Relaxed point defects in YBiO4 (P2/c)

Each is one defect in a periodic cell, named by the atoms that it adds and removes. Nearby atoms may have rearranged, and its site needn't be the most stable one. Unless it was free, the lattice is the bulk crystal's, which may come from another functional.

One interstitial He atom (Bi4HeO16Y4), relaxed in r2SCAN with the lattice free:
25
Lattice="-4.8492 0 -5.6623 -5.2297 -5.5162 -0.1695 -5.2296 5.5162 -0.1695" pbc="T T T"
O -11.381 -2.443 -5.668
O -14.028 -0.244 -5.639
O -11.365 3.068 -5.626
O -8.802 -0.256 -5.441
Y -10.176 1.37 -4.457
Bi -7.556 -1.456 -4.352
Bi -7.566 4.061 -4.392
Y -4.946 1.381 -4.288
O -11.55 -0.256 -3.473
O -6.324 -0.244 -3.275
O -8.987 3.068 -3.288
O -8.971 -2.443 -3.246
O -6.377 -2.965 -2.753
O -6.384 2.529 -2.751
O -9.032 0.337 -2.706
O -3.813 0.379 -2.532
Y -10.374 -1.29 -1.709
Bi -7.751 -3.989 -1.626
Bi -7.751 1.477 -1.626
Y -5.129 -1.29 -1.543
He -2.522 -1.287 -1.456
O -6.471 0.337 -0.546
O -1.23 0.379 -0.381
O -3.889 -2.987 -0.331
O -3.896 2.551 -0.33
